Relaxed surfaces of HgCr2O7 (P21)

Miller indices refer to the conventional cell with roughly a = 5.2 Å, b = 8.8 Å, c = 7.5 Å, beta = 109.4°. A slab's termination, or an adsorbate's site, needn't be the most stable one. Unless it was free, the lattice is the bulk crystal's, which may come from another functional.

A (001) slab (8 Cr, 4 Hg and 28 O atoms), relaxed in r2SCAN+U:
40
Lattice="5.3809 8.73 0 -5.3809 8.73 0 0 0 23.0948" pbc="T T F"
O 1.917 4.847 7.219
O 1.961 13.554 7.203
O -2.662 11.489 8.536
O 2.71 11.453 8.526
Cr 1.831 4.084 8.577
Cr 1.864 12.804 8.568
O 0.221 3.717 8.907
O 0.246 12.486 8.915
O -2.834 5.129 9.817
O 2.469 5.152 9.843
Hg -0.62 2.137 9.875
Hg -0.609 10.911 9.879
O 3.807 9.248 10.681
O -1.56 9.291 10.685
O -3.884 10.571 11.215
O 1.507 10.569 11.21
O -3.76 7.983 11.414
O 1.59 7.979 11.436
Cr -2.415 4.963 11.492
Cr 2.929 4.985 11.504
Cr -2.952 9.34 11.616
Cr 2.419 9.326 11.617
O -1.6 3.609 11.686
O -1.629 12.363 11.682
O -1.497 6.199 11.909
O -1.526 14.951 11.9
O 1.565 13.627 12.408
O 1.552 4.916 12.456
Hg 0.611 15.247 13.215
Hg 0.6 6.533 13.27
O -2.52 9.499 13.289
O 2.862 9.498 13.284
O -0.254 8.102 14.241
O -0.234 16.83 14.18
Cr 3.54 8.44 14.536
O -2.738 7.099 14.591
O 2.673 7.102 14.594
Cr -1.874 8.44 14.555
O -1.983 9.199 15.914
O 3.462 9.202 15.896

A (001) slab with H2O added as an adsorbate (8 Cr, 2 H, 4 Hg and 29 O atoms), relaxed in r2SCAN+U with the first 8 atoms held:
43
Lattice="5.3809 8.73 0 -5.3809 8.73 0 0 0 23.0948" pbc="T T F"
O 1.891 4.969 6.037
O 1.898 13.704 6.036
O -2.712 11.531 7.228
O 2.669 11.53 7.222
Cr 1.801 12.861 7.347
Cr 1.801 4.133 7.352
O 0.184 12.496 7.649
O 0.187 3.77 7.666
Hg -0.672 2.171 8.578
Hg -0.669 10.894 8.57
O -2.929 5.114 8.67
O 2.465 5.117 8.661
O 3.759 9.266 9.35
O -1.62 9.258 9.35
O -3.928 10.55 9.896
O 1.453 10.553 9.919
O -3.807 7.962 10.138
O 1.596 7.969 10.209
Cr 2.982 4.935 10.31
Cr -2.401 4.993 10.309
Cr -2.995 9.323 10.303
Cr 2.397 9.334 10.328
O -1.581 12.303 10.448
O -1.576 3.644 10.516
O -1.458 6.236 10.637
O -1.455 14.897 10.701
O 1.645 4.862 11.291
O 1.651 13.686 11.33
O -2.553 9.505 11.968
O 2.895 9.552 11.979
Hg 0.624 15.309 12.04
Hg 0.603 6.488 12.101
O -0.244 8.225 12.915
O -0.256 16.884 12.981
H -1.001 4.153 13.061
O 2.622 7.193 13.348
Cr -1.841 8.531 13.263
Cr 3.509 8.519 13.275
O -2.652 7.142 13.39
O -0.785 4.975 13.517
H -1.621 5.454 13.629
O 3.402 9.326 14.608
O -1.939 9.352 14.588

A (001) slab with NH3 added as an adsorbate (8 Cr, 3 H, 4 Hg, 1 N and 28 O atoms), relaxed in r2SCAN+U with the first 8 atoms held:
44
Lattice="5.3809 8.73 0 -5.3809 8.73 0 0 0 23.0948" pbc="T T F"
O 1.891 4.969 6.037
O 1.898 13.704 6.036
O -2.712 11.531 7.228
O 2.669 11.53 7.222
Cr 1.801 12.861 7.347
Cr 1.801 4.133 7.352
O 0.184 12.496 7.649
O 0.187 3.77 7.666
Hg -0.69 2.168 8.571
O 2.48 5.12 8.649
Hg -0.676 10.892 8.562
O -2.927 5.115 8.67
O -1.628 9.256 9.348
O 3.727 9.263 9.358
O -3.945 10.561 9.842
O 1.425 10.523 9.958
O -3.812 7.976 10.163
Cr 3.037 4.944 10.291
Cr -2.38 4.997 10.302
O 1.599 7.942 10.312
Cr -3.01 9.348 10.289
Cr 2.391 9.323 10.366
O -1.528 12.305 10.419
O -1.564 3.639 10.509
O -1.424 6.234 10.62
O -1.389 14.91 10.673
O 1.733 4.879 11.287
O 1.69 13.702 11.342
O -2.589 9.588 11.947
O 2.922 9.572 12.005
Hg 0.638 15.325 12.036
Hg 0.568 6.512 12.143
H -0.715 4.081 12.817
O -0.259 8.372 12.891
O -0.268 16.869 13.026
Cr -1.853 8.626 13.245
O -2.626 7.213 13.346
Cr 3.504 8.53 13.302
N -0.586 4.897 13.407
O 2.585 7.22 13.362
H -1.494 5.277 13.656
H -0.097 4.617 14.248
O 3.404 9.339 14.638
O -1.984 9.432 14.583

A (001) slab with NH3 added as an adsorbate (8 Cr, 3 H, 4 Hg, 1 N and 28 O atoms), relaxed in r2SCAN+U with the first 8 atoms held:
44
Lattice="5.3809 8.73 0 -5.3809 8.73 0 0 0 23.0948" pbc="T T F"
O 1.891 4.969 6.037
O 1.898 13.704 6.036
O -2.712 11.531 7.228
O 2.669 11.53 7.222
Cr 1.801 12.861 7.347
Cr 1.801 4.133 7.352
O 0.184 12.496 7.649
O 0.187 3.77 7.666
Hg -0.696 2.182 8.587
O 2.482 5.121 8.646
Hg -0.681 10.914 8.593
O -2.93 5.119 8.667
O -1.629 9.297 9.418
O 3.719 9.29 9.398
O -3.948 10.614 9.863
O 1.424 10.565 9.985
O -3.833 8.03 10.197
Cr -2.39 5.022 10.302
Cr 3.033 4.97 10.293
Cr -3.027 9.399 10.333
O 1.582 7.983 10.351
Cr 2.381 9.362 10.402
O -1.527 12.336 10.444
O -1.564 3.672 10.524
O -1.444 6.268 10.611
O -1.398 14.944 10.665
O 1.727 4.917 11.283
O 1.676 13.73 11.336
O -2.644 9.644 12
O 2.908 9.616 12.042
Hg 0.617 15.349 12.039
Hg 0.549 6.559 12.137
H -0.716 4.135 12.802
O -0.293 8.424 12.885
O -0.297 16.881 13.046
O -2.642 7.235 13.343
Cr 3.48 8.551 13.327
Cr -1.882 8.658 13.266
N -0.593 4.95 13.394
O 2.549 7.25 13.367
H -1.503 5.33 13.637
H -0.108 4.672 14.238
O -2.004 9.432 14.623
O 3.384 9.344 14.673
